Relaxed structures: R32 Ni3Se2(10-11) on P4/nmm AgLaOS(102)

3 cells of Ni3Se2(10-11) on 1 of AgLaOS(102), with [1-10-1] along [010]; the film is strained by −2.9% and −4.0% in the plane and +3.6% along its normal. The learned potential PET-MAD placed the film on the substrate, for up to three pairs of terminations. DFT then relaxed up to 6 Å on each side of the interface, with the rest of the substrate held and the rest of the film rigid, and the same atoms of each slab alone.

The interface (12 Ag, 12 La, 27 Ni, 12 O, 12 S and 18 Se atoms), relaxed in r2SCAN+rVV10:
93
Lattice="4.0521 0 0 0 12.118 0 0 0 43.2" pbc="T T F"
O 0.002 4.626 6.839
S 0.002 1.232 7.104
Ag 0.003 10.714 7.135
La 2.024 3.716 7.573
La 0 6.855 7.573
S 2.029 9.266 7.695
Ag 2.027 0.139 8.286
O 2.026 5.942 8.323
Ag 4.051 1.325 9.795
O 0.001 7.306 9.829
S 0.005 3.929 10.137
La 4.05 9.608 10.467
La 2.025 6.397 10.674
S 2.028 12.057 10.948
Ag 2.025 2.601 11.311
O 2.026 8.682 11.282
Ag 0 3.988 12.793
O 0 10.047 12.793
S 0 6.635 13.137
La 0 0.2 13.475
La 2.026 9.132 13.616
S 2.026 2.696 13.955
Ag 2.026 5.343 14.299
O 2.026 11.402 14.299
O 0 0.639 15.805
Ag 0 6.698 15.805
S 0 9.345 16.149
La 0 2.909 16.488
La 2.026 11.842 16.629
S 2.026 5.406 16.967
O 2.026 1.994 17.311
Ag 2.026 8.053 17.311
O 4.048 3.361 18.793
Ag 0 9.461 18.862
S 4.051 12.045 19.168
La 4.049 5.617 19.439
La 2.02 2.413 19.643
S 2.029 8.154 19.997
O 2.021 4.724 20.268
Ag 2.021 10.911 20.427
O 0.003 6.085 21.8
S 4.002 2.614 22.099
Ag 4.042 12.111 22.089
La 0.017 8.332 22.441
La 2.029 5.136 22.562
S 2.027 10.719 23.074
O 2.032 7.389 23.354
Ag 1.986 1.728 23.485
Se 0.026 4.643 25.19
Se 0.012 0.683 25.334
Ni 1.989 7.609 25.302
Ni 2.027 11.669 25.254
Se 3.996 8.746 25.433
Ni 2.048 3.638 25.528
Ni 4.044 6.614 26.387
Ni 0.01 2.661 26.502
Ni 0.006 10.764 26.457
Ni 0.991 0.627 27.517
Ni 0.981 8.68 27.514
Ni 0.953 4.667 27.562
Se 2.063 6.666 27.552
Se 2.065 10.73 27.573
Se 2.079 2.634 27.662
Se 3.984 0.746 29.64
Se 3.97 4.797 29.64
Se 3.983 8.826 29.631
Ni 1.946 3.708 29.731
Ni 1.959 7.737 29.69
Ni 1.956 11.777 29.701
Ni 3.991 2.736 30.778
Ni 3.991 6.776 30.778
Ni 3.991 10.815 30.778
Ni 0.915 0.706 31.854
Se 2.009 2.717 31.914
Ni 0.915 4.746 31.854
Se 2.009 6.756 31.914
Ni 0.915 8.785 31.854
Se 2.009 10.796 31.914
Se 3.911 0.842 33.956
Ni 1.913 3.719 34.009
Se 3.911 4.881 33.956
Ni 1.913 7.758 34.009
Se 3.911 8.921 33.956
Ni 1.913 11.798 34.009
Ni 3.935 2.849 35.136
Ni 3.935 6.888 35.136
Ni 3.935 10.928 35.136
Ni 1 0.873 35.989
Ni 1 4.912 35.989
Ni 1 8.951 35.989
Se 1.952 2.89 36.375
Se 1.952 6.929 36.375
Se 1.952 10.969 36.375

The strained slab of R32 Ni3Se2(10-11) alone (27 Ni and 18 Se atoms), relaxed in r2SCAN+rVV10:
45
Lattice="4.0521 0 0 0 12.118 0 0 0 25.6" pbc="T T F"
Se 0.077 0.646 7.22
Se 0.077 4.686 7.22
Se 0.077 8.725 7.22
Ni 2.099 3.722 7.581
Ni 2.099 7.761 7.581
Ni 2.099 11.8 7.581
Ni 0.036 2.631 8.458
Ni 0.036 6.67 8.458
Ni 0.036 10.709 8.458
Ni 0.945 0.606 9.566
Se 2.085 2.601 9.623
Ni 0.945 4.645 9.566
Se 2.085 6.64 9.624
Ni 0.945 8.684 9.566
Se 2.085 10.679 9.624
Se 3.973 0.711 11.664
Ni 1.948 3.661 11.734
Se 3.973 4.75 11.664
Ni 1.948 7.7 11.734
Se 3.973 8.789 11.664
Ni 1.948 11.74 11.734
Ni 3.99 2.693 12.808
Ni 3.99 6.733 12.808
Ni 3.99 10.772 12.808
Ni 0.914 0.664 13.884
Se 2.008 2.674 13.945
Ni 0.914 4.703 13.884
Se 2.008 6.713 13.945
Ni 0.914 8.742 13.884
Se 2.008 10.753 13.945
Se 3.91 0.799 15.986
Ni 1.912 3.676 16.039
Se 3.91 4.838 15.986
Ni 1.912 7.715 16.039
Se 3.91 8.878 15.986
Ni 1.912 11.755 16.039
Ni 3.934 2.806 17.167
Ni 3.934 6.846 17.167
Ni 3.934 10.885 17.167
Ni 0.999 0.83 18.019
Ni 0.999 4.869 18.019
Ni 0.999 8.909 18.019
Se 1.952 2.847 18.405
Se 1.952 6.886 18.405
Se 1.952 10.926 18.405
